Relaxed surfaces of Mn4PtIr2Ga (Imm2)

Miller indices refer to the conventional cell with roughly a = 3.8 Å, b = 3.8 Å, c = 15.9 Å. A slab's termination, or an adsorbate's site, needn't be the most stable one. Unless it was free, the lattice is the bulk crystal's, which may come from another functional.

A (001) slab (2 Ga, 4 Ir, 8 Mn and 2 Pt atoms, net moment 0.1 μB), relaxed in r2SCAN with the first 8 atoms held:
16
Lattice="3.7812 0 0 0 3.7963 0 0 0 28.1788" pbc="T T F"
Ir 0 0 11.026
Mn 1.891 1.898 11.186
Ga 1.891 0 13.073
Ir 0 1.898 13.119
Mn 0 0 15.06
Pt 1.891 1.898 15.227
Mn 1.891 0 17.099
Mn 0 1.898 17.127
Mn 1.891 1.898 7.109
Pt 0 0 7.385
Mn 1.891 0 9.229
Mn 0 1.898 9.211
Ir 1.891 1.898 18.924
Mn 0 0 19.096
Ir 1.891 0 20.912
Ga 0 1.898 21.077

A (114) slab (10 Ga, 20 Ir, 40 Mn and 10 Pt atoms), relaxed in r2SCAN with the first 16 atoms held:
80
Lattice="5.3581 0 0 0.0425 19.0913 0 0 0 23.3295" pbc="T T F"
Mn 2.658 1.831 11.642
Ir 2.668 6.534 11.594
Ga 1.334 8.98 11.635
Mn 5.358 11.376 11.642
Ir 5.369 16.079 11.594
Ga 4.035 18.526 11.635
Pt 5.337 1.968 11.735
Mn 1.324 4.27 11.678
Mn 4.003 4.293 11.693
Mn 5.348 6.666 11.684
Ir 4.013 9.018 11.661
Pt 2.679 11.514 11.735
Mn 1.345 13.839 11.693
Mn 4.024 13.816 11.678
Mn 2.69 16.212 11.684
Ir 1.355 18.563 11.661
Mn 1.302 7.306 7.117
Mn 4.003 16.852 7.117
Ga 4.091 2.425 7.16
Mn 2.568 4.771 7.162
Mn 3.969 7.324 7.176
Ga 1.433 11.97 7.16
Mn 5.269 14.317 7.162
Mn 1.311 16.87 7.176
Ir 5.339 -0.001 7.334
Mn 2.652 0.159 7.252
Pt 5.252 4.921 7.295
Ir 2.681 9.545 7.334
Mn 5.352 9.704 7.252
Pt 2.595 14.467 7.295
Ir 1.353 2.428 7.382
Ir 4.053 11.974 7.382
Ir 5.333 8.031 9.338
Ir 2.675 17.576 9.338
Mn 5.348 3.338 9.445
Mn 1.303 5.811 9.427
Mn 3.977 5.785 9.435
Mn 2.69 12.883 9.445
Mn 1.319 15.331 9.435
Mn 4.003 15.357 9.427
Ga 1.294 0.92 9.479
Ir 3.938 0.984 9.498
Pt 2.679 3.494 9.533
Mn 2.643 8.148 9.45
Ir 1.281 10.53 9.498
Ga 3.994 10.466 9.479
Pt 5.379 13.04 9.533
Mn 5.343 17.694 9.45
Ir 5.336 5.019 13.786
Ga 3.966 7.521 13.802
Ir 2.678 14.564 13.786
Ga 1.309 17.067 13.802
Mn 5.274 0.352 13.897
Mn 1.269 2.776 13.93
Mn 3.943 2.757 13.934
Mn 2.646 5.168 13.86
Ir 1.265 7.505 13.865
Mn 2.616 9.898 13.897
Mn 1.286 12.302 13.934
Mn 3.969 12.321 13.93
Mn 5.347 14.714 13.86
Ir 3.965 17.051 13.865
Pt 2.607 0.473 14
Pt 5.307 10.019 14
Ir 4.068 6.07 15.924
Ir 1.41 15.616 15.924
Ir 2.571 3.614 15.982
Ir 5.272 13.16 15.982
Ga 1.429 6.017 16.135
Mn 5.342 8.343 16.126
Pt 2.684 8.52 16.078
Ga 4.13 15.563 16.135
Mn 2.684 17.889 16.126
Pt 5.384 18.065 16.078
Mn 1.27 1.274 16.212
Mn 5.242 3.756 16.15
Mn 3.97 10.819 16.212
Mn 2.584 13.302 16.15
Mn 3.938 1.291 16.258
Mn 1.28 10.837 16.258

A (112) slab (10 Ga, 20 Ir, 40 Mn and 10 Pt atoms), relaxed in r2SCAN with the first 32 atoms held:
80
Lattice="5.3581 0 0 0.0212 16.6838 0 0 0 26.4009" pbc="T T F"
Ir 5.337 7.476 10.939
Ir 5.348 15.818 10.939
Mn 2.658 7.628 10.99
Mn 2.668 15.97 10.99
Mn 1.313 5.343 11.629
Mn 3.992 5.316 11.621
Mn 1.324 13.685 11.629
Mn 4.003 13.658 11.621
Mn 5.326 2.955 12.234
Mn 5.337 11.297 12.234
Pt 2.647 3.113 12.288
Pt 2.658 11.455 12.288
Ga 1.302 0.643 12.865
Ir 3.981 0.686 12.879
Ga 1.313 8.985 12.865
Ir 3.992 9.028 12.879
Ir 2.647 6.616 13.476
Mn 5.326 6.768 13.527
Ir 2.658 14.958 13.476
Mn 5.337 15.109 13.527
Mn 1.302 4.456 14.158
Mn 3.981 4.482 14.167
Mn 1.313 12.798 14.158
Mn 3.992 12.824 14.167
Mn 2.637 2.095 14.771
Pt 5.316 2.252 14.825
Mn 2.647 10.437 14.771
Pt 5.326 10.594 14.825
Ga 3.981 8.125 15.402
Ir 1.302 8.168 15.416
Ir 1.313 16.51 15.416
Ga 3.992 16.467 15.402
Mn 5.189 4.53 7.149
Mn 5.2 12.872 7.149
Pt 2.498 4.575 7.366
Pt 2.508 12.917 7.366
Ga 1.404 2.266 7.745
Ga 1.415 10.608 7.745
Ir 4.088 2.336 7.988
Ir 4.099 10.678 7.988
Mn 5.352 0.128 8.444
Mn 5.363 8.47 8.444
Ir 2.674 0.076 8.571
Ir 2.684 8.417 8.571
Mn 1.304 6.223 8.947
Mn 1.314 14.565 8.947
Mn 3.966 6.24 8.96
Mn 3.977 14.582 8.96
Mn 2.681 3.809 9.759
Pt 0.005 4.033 9.759
Mn 2.692 12.151 9.759
Pt 0.016 12.375 9.759
Ga 3.991 1.493 10.402
Ir 1.259 1.585 10.392
Ga 4.001 9.835 10.402
Ir 1.269 9.927 10.392
Ir 5.31 5.749 16.002
Mn 2.619 5.896 16.024
Ir 5.321 14.091 16.002
Mn 2.629 14.238 16.024
Mn 1.249 3.596 16.698
Mn 3.93 3.568 16.708
Mn 1.26 11.938 16.698
Mn 3.941 11.91 16.708
Mn 5.267 1.225 17.407
Mn 5.278 9.566 17.407
Pt 2.577 1.355 17.522
Pt 2.588 9.697 17.522
Ir 4.016 7.306 17.816
Ir 4.027 15.648 17.816
Ga 1.357 7.32 17.997
Ga 1.368 15.662 17.997
Ir 2.521 4.969 18.464
Ir 2.532 13.311 18.464
Mn 5.198 5.15 18.601
Mn 5.209 13.492 18.601
Mn 1.212 2.838 19.258
Mn 3.867 2.86 19.282
Mn 1.223 11.18 19.258
Mn 3.877 11.202 19.282
